Relaxed structures from a DFT study of the aqueous cleavage of the Si-N bond of Si(NHSiH3)3-NH2 (a cluster model of silicon nitride) by water (helped by acetic acid); 3 further explicit waters

They can include metastable forms and fragments. Learned potentials proposed many of the starting structures.

The reactants' complex (2 C, 26 H, 4 N, 6 O and 4 Si atoms, singlet), relaxed in B3LYP-D4 in a continuum of water:
42
pbc="F F F"
Si 2.964 -1.337 -2.559
N 1.947 -0.047 -1.992
Si 0.833 -0.136 -0.71
N 0.526 -1.749 -0.271
Si 0.962 -2.507 1.229
N 1.32 0.78 0.633
Si 2.821 1.617 0.848
N -0.732 0.574 -1.292
O -3.108 -2.018 -0.206
C -2.554 -0.439 3.12
C -1.998 0.49 2.06
O -1.102 1.323 2.38
O -2.44 0.367 0.874
O -2.086 -1.542 -2.724
O -0.631 3.594 0.98
O -0.066 3.34 -1.68
H 3.907 -0.755 -3.544
H 2.186 -2.418 -3.216
H 3.728 -1.948 -1.443
H 2.052 0.846 -2.478
H 0.013 -2.336 -0.932
H 0.62 -3.945 1.107
H 0.232 -1.934 2.386
H 2.415 -2.368 1.498
H 0.597 0.977 1.336
H 2.836 2.162 2.227
H 3.972 0.699 0.666
H 2.992 2.741 -0.11
H -0.59 1.54 -1.652
H -1.184 -0.022 -2.012
H -2.892 -1.169 0.262
H -2.594 -2.696 0.258
H -2.078 -1.425 2.992
H -3.637 -0.575 2.987
H -2.337 -0.075 4.133
H -1.412 0.634 -0.491
H -2.453 -1.802 -1.843
H -1.459 -2.245 -2.953
H -0.842 2.741 1.446
H -1.38 4.179 1.166
H 0.897 3.413 -1.767
H -0.245 3.475 -0.714

The products' complex (2 C, 26 H, 4 N, 6 O and 4 Si atoms, singlet), relaxed in B3LYP-D4 in a continuum of water:
42
pbc="F F F"
Si 1.42 2.64 -1.784
N 0.89 1.065 -1.306
Si -0.662 0.648 -0.709
N -1.106 -0.811 -1.487
Si -0.462 -1.449 -2.961
N -1.704 1.988 -0.965
Si -2.393 3.101 0.166
N 3.037 0.695 1.47
O -1.958 -3.148 1.807
C 1.076 -3.671 0.046
C 1.237 -2.269 0.596
O 2.154 -1.531 0.15
O 0.406 -1.888 1.488
O -3.219 -0.643 1.859
O 0.819 2.133 2.463
O -0.717 0.428 0.935
H 0.681 3.14 -2.971
H 1.258 3.652 -0.707
H 2.862 2.543 -2.124
H 1.612 0.347 -1.228
H -1.882 -1.335 -1.08
H 0.963 -1.845 -2.836
H -1.258 -2.65 -3.316
H -0.548 -0.471 -4.077
H -1.993 2.135 -1.933
H -1.353 3.666 1.062
H -3.431 2.482 1.032
H -3.022 4.2 -0.607
H 2.263 1.294 1.842
H 2.636 -0.156 0.98
H 3.637 0.395 2.245
H -1.055 -2.752 1.671
H 0.136 -3.719 -0.526
H 0.988 -4.393 0.872
H 1.911 -3.948 -0.609
H -2.142 -3.634 0.989
H -2.878 -1.566 1.851
H 3.602 1.237 0.809
H 0.709 3.032 2.118
H -2.438 -0.124 1.582
H -0.252 -0.409 1.24
H 0.175 1.589 1.951

An intermediate (2 C, 26 H, 4 N, 6 O and 4 Si atoms, singlet), relaxed in B3LYP-D4 in a continuum of water:
42
pbc="F F F"
Si -0.366 2.426 0.346
N -1.426 1.096 0.673
Si -1.161 -0.57 1.061
N -0.589 -0.91 2.67
Si -0.548 0.186 3.999
N -1.47 -1.904 -0.016
Si -0.287 -3.018 -0.642
N -3.075 -0.688 1.678
O -0.262 0.561 -3.742
C 3.102 1.544 -3.054
C 2.672 0.895 -1.756
O 1.527 0.321 -1.756
O 3.424 0.952 -0.752
O -2.49 -0.53 -2.484
O 0.588 -0.539 0.403
O 2.807 -0.04 1.661
H 0.931 2.265 1.039
H -1.033 3.655 0.851
H -0.095 2.637 -1.099
H -2.397 1.405 0.718
H 0.097 -1.664 2.726
H 0.481 1.258 3.879
H -0.265 -0.568 5.247
H -1.866 0.861 4.115
H -2.397 -2.325 0.039
H 0.486 -2.458 -1.775
H 0.67 -3.498 0.387
H -1.053 -4.19 -1.142
H -3.263 -1.608 2.088
H -3.768 -0.548 0.934
H 0.448 0.474 -3.051
H 0.033 0.003 -4.477
H 2.995 0.831 -3.885
H 4.137 1.906 -3.001
H 2.43 2.392 -3.264
H -3.294 -0.003 2.408
H -1.705 -0.147 -2.941
H -2.124 -0.944 -1.677
H 0.938 -0.19 -0.518
H 1.353 -0.396 1.041
H 3.089 0.365 0.792
H 2.726 0.704 2.277

An intermediate (2 C, 26 H, 4 N, 6 O and 4 Si atoms, singlet), relaxed in B3LYP-D4 in a continuum of water:
42
pbc="F F F"
Si 0.924 2.582 2.366
N -0.08 1.72 1.238
Si 0.494 1.158 -0.336
N 2.229 1.515 -0.028
Si 3.515 0.388 0.077
N 0.35 2.171 -1.744
Si 1.679 2.807 -2.642
N -1.541 0.637 -0.685
O 0.533 -2.422 1.331
C -2.774 -3.631 -1.959
C -1.587 -3.026 -1.27
O -1.46 -3.392 -0.008
O -0.815 -2.241 -1.821
O 0.83 -0.481 -0.53
O -3.09 -1.241 1.428
O -0.81 -0.569 2.847
H 1.934 1.705 3.005
H 0.013 3.077 3.435
H 1.623 3.766 1.801
H -1.065 1.981 1.305
H 2.51 2.486 0.093
H 3.786 -0.357 -1.184
H 3.329 -0.634 1.143
H 4.758 1.143 0.407
H -0.561 2.323 -2.173
H 2.461 3.845 -1.918
H 2.643 1.778 -3.111
H 1.101 3.458 -3.851
H -1.93 -0.01 0.013
H -2.154 1.458 -0.686
H 0.09 -1.911 2.046
H -0.645 -2.983 0.467
H -2.744 -3.423 -3.035
H -2.811 -4.715 -1.775
H -3.687 -3.191 -1.526
H -1.666 0.186 -1.594
H 0.85 -1.704 0.731
H 0.202 -1.064 -1.011
H -2.34 -1.011 2.022
H -2.817 -2.082 1.027
H -0.774 -0.31 3.78
H -0.503 0.217 2.327
